Relaxed surfaces of Ba4CeMn3O12 (R-3m)

Miller indices refer to the conventional cell with roughly a = 5.8 Å, c = 28.6 Å. A slab's termination, or an adsorbate's site, needn't be the most stable one. Unless it was free, the lattice is the bulk crystal's, which may come from another functional.

A (01-12) slab with OH added as an adsorbate (Ba8Ce2HMn6O25, net moment 1 μB), relaxed in r2SCAN with the first 22 atoms held:
42
Lattice="5.8107 0 0 0 10.1293 0 0 0 24.7826" pbc="T T F"
O 2.905 0.527 6.823
Ba 0 0.808 6.984
Ba 2.905 8.102 7.716
O 1.255 5.824 7.779
O 4.555 5.824 7.779
O 0 8.408 7.847
O 1.264 3.104 8.136
O 4.547 3.104 8.136
Mn 0 4.428 8.094
Ce 2.905 1.669 8.585
Mn 0 6.767 8.763
O 1.323 0.202 9.324
O 4.488 0.202 9.324
Mn 0 9.071 9.715
O 0 5.037 9.789
O 1.283 7.624 9.903
O 4.528 7.624 9.903
Ba 2.905 5.137 9.952
O 2.905 2.395 10.735
Ba 0 2.361 10.82
O 0 9.406 11.546
Ba 2.905 9.441 11.46
Ba 0.03 6.678 12.33
O 1.709 4.248 12.4
O 4.224 4.107 12.457
Mn 2.922 2.707 12.588
O 2.877 6.669 12.564
O 4.187 1.433 12.975
O 1.512 1.542 12.959
Mn 2.902 4.998 13.641
Ce 5.792 10.125 13.66
O 1.583 8.639 13.916
O 4.15 8.677 13.951
Mn 2.873 7.421 14.311
O 4.2 5.893 14.429
O 2.856 3.361 14.47
Ba 0.024 3.555 14.592
O 1.675 5.885 14.626
Ba 2.894 0.503 15.444
O 5.803 1.024 15.486
O 2.907 7.975 16.136
H 2.192 7.488 16.558

A (01-12) slab with OH added as an adsorbate (Ba8Ce2HMn6O25, net moment 1 μB), relaxed in r2SCAN with the first 22 atoms held:
42
Lattice="5.8107 0 0 0 10.1293 0 0 0 24.7826" pbc="T T F"
O 2.905 0.527 6.823
Ba 0 0.808 6.984
Ba 2.905 8.102 7.716
O 1.255 5.824 7.779
O 4.555 5.824 7.779
O 0 8.408 7.847
O 1.264 3.104 8.136
O 4.547 3.104 8.136
Mn 0 4.428 8.094
Ce 2.905 1.669 8.585
Mn 0 6.767 8.763
O 1.323 0.202 9.324
O 4.488 0.202 9.324
Mn 0 9.071 9.715
O 0 5.037 9.789
O 1.283 7.624 9.903
O 4.528 7.624 9.903
Ba 2.905 5.137 9.952
O 2.905 2.395 10.735
Ba 0 2.361 10.82
O 0 9.406 11.546
Ba 2.905 9.441 11.46
Ba 5.802 6.631 12.32
O 1.617 4.172 12.356
O 4.176 4.17 12.385
O 2.899 6.759 12.463
Mn 2.895 2.727 12.573
O 1.574 1.449 12.948
O 4.244 1.473 12.998
Mn 2.881 5.031 13.498
Ce 0.014 10.113 13.65
O 1.628 8.692 14.083
O 4.182 8.699 14.087
Mn 2.901 7.375 14.153
O 2.861 3.404 14.411
O 1.635 5.997 14.477
O 4.141 5.987 14.484
Ba 5.748 3.762 14.714
Ba 2.954 0.942 15.395
O 0.083 1.075 15.543
O 4.665 2.4 16.846
H 5.237 2.003 17.509

A (01-12) slab with OH added as an adsorbate (Ba8Ce2HMn6O25, net moment 1 μB), relaxed in HSE06+D4 with the first 22 atoms held:
42
Lattice="5.8107 0 0 0 10.1293 0 0 0 24.7826" pbc="T T F"
O 2.905 0.527 6.823
Ba 0 0.808 6.984
Ba 2.905 8.102 7.716
O 1.255 5.824 7.779
O 4.555 5.824 7.779
O 0 8.408 7.847
O 1.264 3.104 8.136
O 4.547 3.104 8.136
Mn 0 4.428 8.094
Ce 2.905 1.669 8.585
Mn 0 6.767 8.763
O 1.323 0.202 9.324
O 4.488 0.202 9.324
Mn 0 9.071 9.715
O 0 5.037 9.789
O 1.283 7.624 9.903
O 4.528 7.624 9.903
Ba 2.905 5.137 9.952
O 2.905 2.395 10.735
Ba 0 2.361 10.82
O 0 9.406 11.546
Ba 2.905 9.441 11.46
Ba 0.067 6.699 12.302
O 4.188 4.124 12.423
O 1.655 4.216 12.385
Mn 2.908 2.697 12.575
O 3.111 6.687 12.611
O 1.532 1.497 12.927
O 4.204 1.455 12.937
Mn 2.889 4.991 13.54
Ce 5.775 0.007 13.631
O 1.547 8.621 13.824
O 4.094 8.783 13.999
Mn 2.838 7.483 14.338
O 2.872 3.358 14.427
O 4.199 6.033 14.406
Ba 0.051 3.561 14.515
O 1.671 5.954 14.519
Ba 2.867 0.594 15.384
O 0.044 1.047 15.409
O 2.768 8.058 16.118
H 2.039 7.577 16.517

A (01-12) slab with OH added as an adsorbate (Ba16Ce4HMn12O49, net moment 3 μB), relaxed in r2SCAN+U with the first 26 atoms held:
82
Lattice="10.1581 0 0 0.0002 11.6293 0 0 0 24.782" pbc="T T F"
O 7.331 2.926 6.829
O 7.33 8.745 6.827
Ba 7.619 5.806 6.983
Ba 7.619 11.623 6.984
Ba 4.778 2.907 7.715
Ba 4.779 8.722 7.715
O 2.488 1.255 7.77
O 2.49 4.558 7.767
O 2.488 7.072 7.768
O 2.491 10.37 7.77
O 5.089 0 7.852
O 5.09 5.814 7.85
O 9.904 1.261 8.115
O 9.913 4.542 8.127
Mn 1.08 5.813 8.065
O 9.904 7.077 8.111
O 9.911 10.356 8.125
Mn 1.08 11.626 8.067
Ce 8.481 2.905 8.587
Ce 8.48 8.72 8.585
Mn 3.435 -0.001 8.764
Mn 3.435 5.815 8.761
O 7.014 1.331 9.329
O 7.023 4.493 9.335
O 7.014 7.145 9.327
O 7.023 10.308 9.336
Mn 5.756 0.006 9.711
Mn 5.756 5.814 9.711
O 1.7 5.815 9.772
O 1.699 11.627 9.774
O 4.295 1.286 9.904
Ba 1.802 2.906 9.948
O 4.299 4.53 9.903
O 4.298 7.097 9.903
O 4.302 10.347 9.906
Ba 1.816 8.72 9.986
O 9.226 2.902 10.723
O 9.227 8.717 10.747
Ba 9.182 5.825 10.81
Ba 9.181 11.613 10.807
O 6.102 0.037 11.54
Ba 6.104 2.912 11.452
O 6.094 5.801 11.547
Ba 6.061 8.722 11.459
Ba 3.348 5.839 12.347
Ba 3.345 11.589 12.344
O 0.837 1.618 12.384
O 0.839 4.188 12.384
O 0.832 7.431 12.425
O 0.839 10.009 12.425
O 3.432 2.898 12.508
O 3.339 8.724 12.513
Mn 9.551 2.905 12.564
Mn 9.526 8.719 12.618
O 8.281 4.231 12.942
O 8.287 1.577 12.956
O 8.26 7.395 12.983
O 8.263 10.05 12.974
Mn 1.701 2.9 13.523
Mn 1.722 8.715 13.523
Ce 6.83 0.021 13.657
Ce 6.835 5.791 13.668
O 5.285 9.998 13.855
O 5.308 7.462 13.971
O 5.38 4.178 14.137
O 5.388 1.636 14.175
Mn 4.053 2.903 14.211
Mn 4.106 8.732 14.339
O 0.044 2.905 14.435
O 2.649 1.64 14.512
O 2.65 4.16 14.51
O 2.689 7.477 14.528
O 0.031 8.719 14.461
Ba 0.333 5.824 14.586
O 2.688 9.933 14.592
Ba 0.314 11.609 14.575
Ba 7.658 2.909 15.31
Ba 7.463 8.73 15.383
O 7.922 5.765 15.454
O 7.905 11.616 15.457
O 4.742 8.78 16.123
H 4.235 9.485 16.541

A (01-12) slab with OH added as an adsorbate (Ba16Ce4HMn12O49, net moment 1 μB), relaxed in r2SCAN+U with the first 26 atoms held:
82
Lattice="10.1581 0 0 0.0002 11.6293 0 0 0 24.782" pbc="T T F"
O 7.331 2.926 6.829
O 7.33 8.745 6.827
Ba 7.619 5.806 6.983
Ba 7.619 11.623 6.984
Ba 4.778 2.907 7.715
Ba 4.779 8.722 7.715
O 2.488 1.255 7.77
O 2.49 4.558 7.767
O 2.488 7.072 7.768
O 2.491 10.37 7.77
O 5.089 0 7.852
O 5.09 5.814 7.85
O 9.904 1.261 8.115
O 9.913 4.542 8.127
Mn 1.08 5.813 8.065
O 9.904 7.077 8.111
O 9.911 10.356 8.125
Mn 1.08 11.626 8.067
Ce 8.481 2.905 8.587
Ce 8.48 8.72 8.585
Mn 3.435 -0.001 8.764
Mn 3.435 5.815 8.761
O 7.014 1.331 9.329
O 7.023 4.493 9.335
O 7.014 7.145 9.327
O 7.023 10.308 9.336
Mn 5.757 0.005 9.714
Mn 5.757 5.816 9.713
O 1.699 5.817 9.772
O 1.698 11.626 9.774
O 4.291 1.283 9.907
Ba 1.798 2.904 9.944
O 4.293 4.533 9.909
O 4.293 7.099 9.907
O 4.297 10.346 9.913
Ba 1.816 8.721 9.969
O 9.225 2.902 10.72
O 9.267 8.718 10.737
Ba 9.177 5.82 10.806
Ba 9.176 11.619 10.806
O 6.101 0.041 11.536
Ba 6.12 2.911 11.459
O 6.093 5.797 11.54
Ba 6.064 8.724 11.489
Ba 3.37 5.818 12.321
Ba 3.372 11.612 12.333
O 0.844 1.619 12.382
O 0.845 4.19 12.377
O 0.884 7.425 12.446
O 0.889 10.009 12.446
O 3.436 2.899 12.5
Mn 9.551 2.906 12.562
O 3.368 8.693 12.63
Mn 9.535 8.719 12.613
O 8.288 4.232 12.941
O 8.289 10.052 12.949
O 8.293 1.579 12.954
O 8.297 7.383 12.956
Mn 1.705 2.905 13.516
Mn 1.713 8.712 13.538
Ce 6.829 0.012 13.671
Ce 6.83 5.81 13.676
O 5.335 10.047 13.892
O 5.391 7.445 13.976
O 5.381 4.181 14.124
O 5.391 1.647 14.164
Mn 4.059 2.909 14.203
O 0.049 2.909 14.431
O 0.01 8.722 14.444
Mn 4.168 8.738 14.413
O 2.653 1.644 14.509
O 2.653 4.174 14.498
Ba 0.303 0.003 14.586
Ba 0.3 5.801 14.592
O 2.604 7.594 14.781
O 2.627 9.865 14.765
Ba 7.653 2.914 15.307
Ba 7.491 8.731 15.4
O 7.934 0.002 15.459
O 7.945 5.758 15.456
O 4.875 8.761 16.178
H 4.313 9.365 16.674

A (01-12) slab with O added as an adsorbate (Ba16Ce4Mn12O49, net moment 2 μB), relaxed in r2SCAN+U with the first 26 atoms held:
81
Lattice="10.1581 0 0 0.0002 11.6293 0 0 0 24.782" pbc="T T F"
O 7.331 2.926 6.829
O 7.33 8.745 6.827
Ba 7.619 5.806 6.983
Ba 7.619 11.623 6.984
Ba 4.778 2.907 7.715
Ba 4.779 8.722 7.715
O 2.488 1.255 7.77
O 2.49 4.558 7.767
O 2.488 7.072 7.768
O 2.491 10.37 7.77
O 5.089 0 7.852
O 5.09 5.814 7.85
O 9.904 1.261 8.115
O 9.913 4.542 8.127
Mn 1.08 5.813 8.065
O 9.904 7.077 8.111
O 9.911 10.356 8.125
Mn 1.08 11.626 8.067
Ce 8.481 2.905 8.587
Ce 8.48 8.72 8.585
Mn 3.435 -0.001 8.764
Mn 3.435 5.815 8.761
O 7.014 1.331 9.329
O 7.023 4.493 9.335
O 7.014 7.145 9.327
O 7.023 10.308 9.336
Mn 5.758 0.001 9.715
Mn 5.757 5.818 9.714
O 1.699 5.815 9.771
O 1.699 11.628 9.773
O 4.294 1.284 9.908
O 4.298 4.531 9.907
O 4.292 7.099 9.903
O 4.297 10.346 9.905
Ba 1.815 2.906 9.971
Ba 1.801 8.722 9.951
O 9.248 2.902 10.735
O 9.228 8.718 10.717
Ba 9.182 0.006 10.817
Ba 9.182 5.803 10.817
Ba 6.068 2.91 11.494
O 6.094 5.845 11.542
Ba 6.123 8.727 11.463
O 6.093 11.613 11.542
Ba 3.375 5.83 12.345
Ba 3.377 11.612 12.344
O 0.867 1.619 12.418
O 0.864 4.196 12.415
O 0.849 7.436 12.377
O 0.847 10.007 12.376
O 3.44 8.721 12.503
O 3.369 2.902 12.588
Mn 9.545 2.905 12.602
Mn 9.553 8.721 12.56
O 8.293 7.394 12.948
O 8.286 10.044 12.94
O 8.297 1.57 12.971
O 8.286 4.234 12.957
Mn 1.73 2.911 13.525
Mn 1.708 8.722 13.515
Ce 6.835 5.827 13.677
Ce 6.834 11.623 13.678
O 5.37 1.623 13.988
O 5.358 4.209 13.971
O 5.384 9.996 14.134
O 5.395 7.463 14.158
Mn 4.062 8.724 14.208
O 0.044 2.91 14.443
O 0.052 8.722 14.428
Mn 4.136 2.916 14.461
O 2.654 7.464 14.507
O 2.652 9.981 14.506
O 2.645 1.676 14.602
O 2.638 4.148 14.601
Ba 0.333 5.831 14.589
Ba 0.33 11.61 14.587
Ba 7.664 8.729 15.315
Ba 7.511 2.92 15.361
O 7.942 5.822 15.455
O 7.946 11.579 15.456
O 4.707 2.922 16.14

A (01-12) slab with O added as an adsorbate (Ba16Ce4Mn12O49), relaxed in r2SCAN+U with the first 26 atoms held:
81
Lattice="10.1581 0 0 0.0002 11.6293 0 0 0 24.782" pbc="T T F"
O 7.331 2.926 6.829
O 7.33 8.745 6.827
Ba 7.619 5.806 6.983
Ba 7.619 11.623 6.984
Ba 4.778 2.907 7.715
Ba 4.779 8.722 7.715
O 2.488 1.255 7.77
O 2.49 4.558 7.767
O 2.488 7.072 7.768
O 2.491 10.37 7.77
O 5.089 0 7.852
O 5.09 5.814 7.85
O 9.904 1.261 8.115
O 9.913 4.542 8.127
Mn 1.08 5.813 8.065
O 9.904 7.077 8.111
O 9.911 10.356 8.125
Mn 1.08 11.626 8.067
Ce 8.481 2.905 8.587
Ce 8.48 8.72 8.585
Mn 3.435 -0.001 8.764
Mn 3.435 5.815 8.761
O 7.014 1.331 9.329
O 7.023 4.493 9.335
O 7.014 7.145 9.327
O 7.023 10.308 9.336
Mn 5.753 0.002 9.711
Mn 5.76 5.817 9.726
O 1.699 -0.001 9.772
O 1.699 5.812 9.771
O 4.296 1.284 9.9
Ba 1.791 2.914 9.944
O 4.3 4.531 9.907
O 4.299 7.095 9.907
Ba 1.798 8.709 9.938
O 4.299 10.345 9.902
O 9.222 8.712 10.718
Ba 9.19 0.002 10.809
O 9.183 2.947 10.751
Ba 9.165 5.818 10.839
Ba 6.132 2.926 11.467
Ba 6.142 8.701 11.47
O 6.072 0.007 11.551
O 6.114 5.82 11.563
Ba 3.395 5.787 12.326
Ba 3.342 11.605 12.311
O 0.815 1.615 12.364
O 0.845 4.178 12.39
O 0.839 7.424 12.381
O 0.865 9.992 12.361
O 3.416 2.866 12.473
O 3.451 8.693 12.494
Mn 9.538 2.918 12.592
Mn 9.546 8.715 12.563
O 8.26 1.595 12.944
O 8.301 10.071 12.924
O 8.263 7.415 12.953
O 8.318 4.28 13.073
Mn 1.704 2.873 13.507
Mn 1.714 8.71 13.501
Ce 6.817 11.624 13.651
Ce 6.83 5.807 13.763
O 5.34 4.186 13.966
O 5.39 9.982 14.111
O 5.4 1.634 14.183
Mn 4.061 2.887 14.168
O 5.403 7.43 14.162
Mn 4.069 8.706 14.198
O 0.068 2.866 14.441
O 0.066 8.732 14.418
O 2.658 1.615 14.486
O 2.664 4.13 14.497
O 2.663 7.45 14.503
O 2.671 9.962 14.494
Ba 0.486 5.803 14.58
Ba 0.392 11.608 14.556
Ba 7.693 8.851 15.328
Ba 7.677 2.737 15.368
O 7.977 11.593 15.438
O 8.239 6.305 15.626
O 7.366 5.205 15.954

A (01-12) slab with O added as an adsorbate (Ba16Ce4Mn12O49, net moment 2 μB), relaxed in r2SCAN+U with the first 26 atoms held:
81
Lattice="10.1581 0 0 0.0002 11.6293 0 0 0 24.782" pbc="T T F"
O 7.331 2.926 6.829
O 7.33 8.745 6.827
Ba 7.619 5.806 6.983
Ba 7.619 11.623 6.984
Ba 4.778 2.907 7.715
Ba 4.779 8.722 7.715
O 2.488 1.255 7.77
O 2.49 4.558 7.767
O 2.488 7.072 7.768
O 2.491 10.37 7.77
O 5.089 0 7.852
O 5.09 5.814 7.85
O 9.904 1.261 8.115
O 9.913 4.542 8.127
Mn 1.08 5.813 8.065
O 9.904 7.077 8.111
O 9.911 10.356 8.125
Mn 1.08 11.626 8.067
Ce 8.481 2.905 8.587
Ce 8.48 8.72 8.585
Mn 3.435 -0.001 8.764
Mn 3.435 5.815 8.761
O 7.014 1.331 9.329
O 7.023 4.493 9.335
O 7.014 7.145 9.327
O 7.023 10.308 9.336
Mn 5.756 0.005 9.715
Mn 5.757 5.82 9.716
O 1.697 5.814 9.77
O 1.699 11.628 9.773
O 4.294 1.284 9.902
Ba 1.801 2.904 9.95
O 4.295 4.531 9.919
O 4.294 7.101 9.9
Ba 1.794 8.71 9.935
O 4.298 10.345 9.905
O 9.239 2.908 10.738
O 9.226 8.721 10.72
Ba 9.174 0.007 10.807
Ba 9.181 5.807 10.813
Ba 6.091 2.912 11.5
O 6.112 5.859 11.539
Ba 6.132 8.733 11.463
O 6.086 0.002 11.55
Ba 3.344 11.582 12.287
O 0.856 1.633 12.408
O 0.883 4.199 12.406
Ba 3.385 5.832 12.372
O 0.848 7.439 12.385
O 0.854 10.008 12.366
O 3.448 8.713 12.507
O 3.384 2.757 12.607
Mn 9.551 2.901 12.597
Mn 9.557 8.731 12.561
O 8.296 10.063 12.946
O 8.32 1.566 12.972
O 8.289 4.234 12.963
O 8.294 7.411 12.952
Mn 1.724 2.947 13.52
Mn 1.712 8.726 13.519
Ce 6.818 0.022 13.693
Ce 6.852 5.848 13.674
O 5.314 4.278 13.899
O 5.49 1.725 14.083
O 5.379 10.02 14.142
O 5.408 7.483 14.165
Mn 4.067 8.739 14.214
O 0.056 8.737 14.429
O 2.776 1.656 14.458
O 0.066 2.917 14.452
Mn 4.173 3.001 14.502
O 2.65 4.182 14.549
O 2.66 7.479 14.52
O 2.653 9.995 14.498
Ba 0.294 11.617 14.534
Ba 0.37 5.821 14.603
Ba 7.67 8.75 15.312
Ba 7.574 2.946 15.377
O 7.955 5.81 15.455
O 7.957 11.577 15.459
O 4.716 3.039 16.155

A (01-12) slab with O added as an adsorbate (Ba16Ce4Mn12O49), relaxed in r2SCAN+U with the first 26 atoms held:
81
Lattice="10.1581 0 0 0.0002 11.6293 0 0 0 24.782" pbc="T T F"
O 7.331 2.926 6.829
O 7.33 8.745 6.827
Ba 7.619 5.806 6.983
Ba 7.619 11.623 6.984
Ba 4.778 2.907 7.715
Ba 4.779 8.722 7.715
O 2.488 1.255 7.77
O 2.49 4.558 7.767
O 2.488 7.072 7.768
O 2.491 10.37 7.77
O 5.089 0 7.852
O 5.09 5.814 7.85
O 9.904 1.261 8.115
O 9.913 4.542 8.127
Mn 1.08 5.813 8.065
O 9.904 7.077 8.111
O 9.911 10.356 8.125
Mn 1.08 11.626 8.067
Ce 8.481 2.905 8.587
Ce 8.48 8.72 8.585
Mn 3.435 -0.001 8.764
Mn 3.435 5.815 8.761
O 7.014 1.331 9.329
O 7.023 4.493 9.335
O 7.014 7.145 9.327
O 7.023 10.308 9.336
Mn 5.756 0.004 9.715
Mn 5.756 5.82 9.717
O 1.699 0 9.774
O 1.697 5.813 9.77
O 4.293 1.284 9.903
O 4.294 4.53 9.92
O 4.294 7.101 9.9
Ba 1.797 8.709 9.936
O 4.298 10.344 9.904
Ba 1.804 2.903 9.955
O 9.243 2.909 10.738
O 9.229 8.722 10.718
Ba 9.175 0.006 10.808
Ba 9.182 5.81 10.81
Ba 6.097 2.914 11.5
O 6.107 5.859 11.54
Ba 6.13 8.733 11.462
O 6.089 11.627 11.547
Ba 3.346 11.58 12.291
O 0.845 1.63 12.425
O 0.894 4.188 12.413
Ba 3.383 5.827 12.378
O 0.849 7.436 12.385
O 0.858 10.005 12.366
O 3.449 8.709 12.508
O 3.404 2.745 12.64
Mn 9.545 2.903 12.595
Mn 9.559 8.731 12.559
O 8.295 7.415 12.946
O 8.301 10.066 12.944
O 8.312 1.573 12.967
O 8.291 4.242 12.952
Mn 1.713 8.723 13.518
Mn 1.698 2.939 13.562
Ce 6.82 0.02 13.689
Ce 6.856 5.854 13.674
O 5.333 4.29 13.933
O 5.494 1.723 14.058
O 5.376 10.021 14.138
O 5.41 7.487 14.169
Mn 4.067 8.738 14.215
O 0.057 8.735 14.428
O 2.726 1.634 14.458
O 0.044 2.93 14.463
Mn 4.171 3.003 14.457
O 2.661 7.476 14.521
O 2.653 9.991 14.498
Ba 0.289 11.606 14.541
O 2.649 4.179 14.559
Ba 0.367 5.829 14.606
Ba 7.667 8.753 15.313
Ba 7.546 2.953 15.381
O 7.963 5.821 15.455
O 7.953 11.574 15.458
O 4.703 2.942 16.135

A (01-12) slab with O2H added as an adsorbate (Ba16Ce4HMn12O50, net moment 1 μB), relaxed in r2SCAN+U with the first 26 atoms held:
83
Lattice="10.1581 0 0 0.0002 11.6293 0 0 0 24.782" pbc="T T F"
O 7.331 2.926 6.829
O 7.33 8.745 6.827
Ba 7.619 5.806 6.983
Ba 7.619 11.623 6.984
Ba 4.778 2.907 7.715
Ba 4.779 8.722 7.715
O 2.488 1.255 7.77
O 2.49 4.558 7.767
O 2.488 7.072 7.768
O 2.491 10.37 7.77
O 5.089 0 7.852
O 5.09 5.814 7.85
O 9.904 1.261 8.115
O 9.913 4.542 8.127
Mn 1.08 5.813 8.065
O 9.904 7.077 8.111
O 9.911 10.356 8.125
Mn 1.08 11.626 8.067
Ce 8.481 2.905 8.587
Ce 8.48 8.72 8.585
Mn 3.435 -0.001 8.764
Mn 3.435 5.815 8.761
O 7.014 1.331 9.329
O 7.023 4.493 9.335
O 7.014 7.145 9.327
O 7.023 10.308 9.336
Mn 5.754 0.001 9.715
Mn 5.755 5.813 9.714
O 1.698 5.817 9.771
O 1.699 11.627 9.774
O 4.292 1.281 9.91
Ba 1.801 2.915 9.94
O 4.298 4.529 9.901
O 4.296 7.098 9.909
O 4.298 10.344 9.906
Ba 1.823 8.725 9.972
O 9.224 2.902 10.719
O 9.257 8.726 10.736
Ba 9.181 5.818 10.807
Ba 9.173 11.621 10.8
O 6.085 0.013 11.549
Ba 6.118 2.906 11.459
O 6.097 5.794 11.544
Ba 6.077 8.719 11.486
Ba 3.34 0 12.325
O 0.855 1.63 12.362
O 0.842 4.199 12.378
Ba 3.377 5.829 12.362
O 0.89 7.452 12.418
O 0.867 10.016 12.435
O 3.446 2.914 12.502
Mn 9.554 2.904 12.558
Mn 9.547 8.736 12.593
O 3.375 8.792 12.587
O 8.282 4.214 12.935
O 8.298 7.395 12.947
O 8.307 1.561 12.96
O 8.305 10.06 12.961
Mn 1.713 2.911 13.509
Mn 1.712 8.685 13.536
Ce 6.857 5.791 13.674
Ce 6.805 11.622 13.685
O 5.38 7.393 14.01
O 5.432 9.95 14.04
O 5.401 4.165 14.15
O 5.384 1.631 14.158
Mn 4.064 2.905 14.209
Mn 4.139 8.652 14.35
O 0.055 2.906 14.424
Ba 0.25 0.056 14.518
O 2.653 1.645 14.494
O 2.659 4.162 14.509
O 0.037 8.704 14.455
Ba 0.381 5.801 14.609
O 2.636 7.455 14.559
O 2.648 10.014 14.707
Ba 7.657 2.9 15.31
Ba 7.622 8.711 15.346
O 7.975 5.79 15.447
O 7.934 0.004 15.458
H 2.609 9.838 15.668
O 4.634 8.619 16.256
O 3.766 9.158 17.051

A (01-12) slab with O2H added as an adsorbate (Ba16Ce4HMn12O50, net moment 1 μB), relaxed in r2SCAN+U with the first 26 atoms held:
83
Lattice="10.1581 0 0 0.0002 11.6293 0 0 0 24.782" pbc="T T F"
O 7.331 2.926 6.829
O 7.33 8.745 6.827
Ba 7.619 5.806 6.983
Ba 7.619 11.623 6.984
Ba 4.778 2.907 7.715
Ba 4.779 8.722 7.715
O 2.488 1.255 7.77
O 2.49 4.558 7.767
O 2.488 7.072 7.768
O 2.491 10.37 7.77
O 5.089 0 7.852
O 5.09 5.814 7.85
O 9.904 1.261 8.115
O 9.913 4.542 8.127
Mn 1.08 5.813 8.065
O 9.904 7.077 8.111
O 9.911 10.356 8.125
Mn 1.08 11.626 8.067
Ce 8.481 2.905 8.587
Ce 8.48 8.72 8.585
Mn 3.435 -0.001 8.764
Mn 3.435 5.815 8.761
O 7.014 1.331 9.329
O 7.023 4.493 9.335
O 7.014 7.145 9.327
O 7.023 10.308 9.336
Mn 5.756 0.001 9.719
Mn 5.755 5.817 9.717
O 1.699 -0.001 9.772
O 1.7 5.814 9.77
O 4.293 1.283 9.907
Ba 1.801 2.908 9.94
O 4.298 4.532 9.904
O 4.295 7.099 9.906
Ba 1.81 8.72 9.947
O 4.298 10.345 9.908
O 9.228 2.903 10.721
O 9.246 8.721 10.72
Ba 9.185 5.816 10.81
Ba 9.18 11.623 10.81
Ba 6.131 2.909 11.466
Ba 6.093 8.725 11.491
O 6.087 0.013 11.556
O 6.086 5.81 11.554
Ba 3.363 0.003 12.332
Ba 3.367 5.811 12.342
O 0.857 1.622 12.374
O 0.855 4.189 12.374
O 0.875 7.436 12.379
O 0.875 10.003 12.383
O 3.453 2.905 12.506
Mn 9.557 2.905 12.561
O 3.445 8.73 12.585
Mn 9.561 8.721 12.567
O 8.29 4.229 12.944
O 8.304 7.388 12.945
O 8.302 10.051 12.946
O 8.297 1.576 12.954
Mn 1.718 2.906 13.514
Mn 1.729 8.712 13.517
Ce 6.835 5.817 13.692
Ce 6.83 11.626 13.699
O 5.398 4.178 14.146
O 5.407 7.445 14.11
O 5.401 9.996 14.091
O 5.403 1.641 14.17
Mn 4.073 2.907 14.212
Mn 4.096 8.717 14.348
O 0.064 2.907 14.428
O 0.058 8.717 14.421
O 2.664 1.648 14.508
O 2.664 4.163 14.509
Ba 0.351 0.009 14.557
Ba 0.363 5.806 14.565
O 2.629 7.463 14.556
O 2.628 9.983 14.552
Ba 7.687 2.913 15.293
Ba 7.687 8.72 15.311
O 7.976 0.002 15.461
O 7.982 5.785 15.455
O 4.084 8.766 16.319
O 5.305 8.977 16.959
H 5.017 9.139 17.868

A (01-12) slab with O2H added as an adsorbate (Ba16Ce4HMn12O50, net moment 1 μB), relaxed in r2SCAN+U with the first 26 atoms held:
83
Lattice="10.1581 0 0 0.0002 11.6293 0 0 0 24.782" pbc="T T F"
O 7.331 2.926 6.829
O 7.33 8.745 6.827
Ba 7.619 5.806 6.983
Ba 7.619 11.623 6.984
Ba 4.778 2.907 7.715
Ba 4.779 8.722 7.715
O 2.488 1.255 7.77
O 2.49 4.558 7.767
O 2.488 7.072 7.768
O 2.491 10.37 7.77
O 5.089 0 7.852
O 5.09 5.814 7.85
O 9.904 1.261 8.115
O 9.913 4.542 8.127
Mn 1.08 5.813 8.065
O 9.904 7.077 8.111
O 9.911 10.356 8.125
Mn 1.08 11.626 8.067
Ce 8.481 2.905 8.587
Ce 8.48 8.72 8.585
Mn 3.435 -0.001 8.764
Mn 3.435 5.815 8.761
O 7.014 1.331 9.329
O 7.023 4.493 9.335
O 7.014 7.145 9.327
O 7.023 10.308 9.336
Mn 5.756 0 9.718
Mn 5.755 5.816 9.716
O 1.699 5.815 9.77
O 1.7 11.627 9.773
O 4.293 1.281 9.909
Ba 1.802 2.911 9.941
O 4.298 4.53 9.903
O 4.296 7.098 9.905
O 4.298 10.345 9.906
Ba 1.816 8.719 9.953
O 9.226 2.904 10.72
O 9.247 8.727 10.724
Ba 9.182 5.819 10.811
Ba 9.178 11.624 10.81
Ba 6.127 2.907 11.465
Ba 6.086 8.723 11.489
O 6.084 0.011 11.556
O 6.088 5.808 11.553
Ba 3.359 11.628 12.323
O 0.854 1.623 12.371
O 0.851 4.19 12.375
Ba 3.371 5.825 12.353
O 0.877 7.446 12.384
O 0.869 10.01 12.398
O 3.451 2.904 12.505
Mn 9.555 2.904 12.56
O 3.438 8.732 12.569
Mn 9.556 8.725 12.573
O 8.287 4.227 12.942
O 8.303 7.388 12.944
O 8.296 1.572 12.952
O 8.296 10.049 12.952
Mn 1.717 2.905 13.512
Mn 1.723 8.708 13.523
Ce 6.837 5.811 13.688
Ce 6.821 11.623 13.7
O 5.398 4.172 14.146
O 5.401 7.432 14.102
O 5.397 9.983 14.083
O 5.399 1.636 14.17
Mn 4.069 2.903 14.211
Mn 4.088 8.704 14.34
O 0.062 2.903 14.427
O 0.052 8.711 14.431
O 2.66 1.644 14.504
O 2.663 4.159 14.51
O 2.638 7.452 14.54
Ba 0.327 0.019 14.552
Ba 0.368 5.803 14.573
O 2.644 9.97 14.56
Ba 7.683 2.911 15.294
Ba 7.667 8.719 15.316
O 7.974 0.019 15.46
O 7.982 5.791 15.454
O 4.107 8.725 16.32
O 5.282 9.18 16.934
H 4.978 9.3 17.845
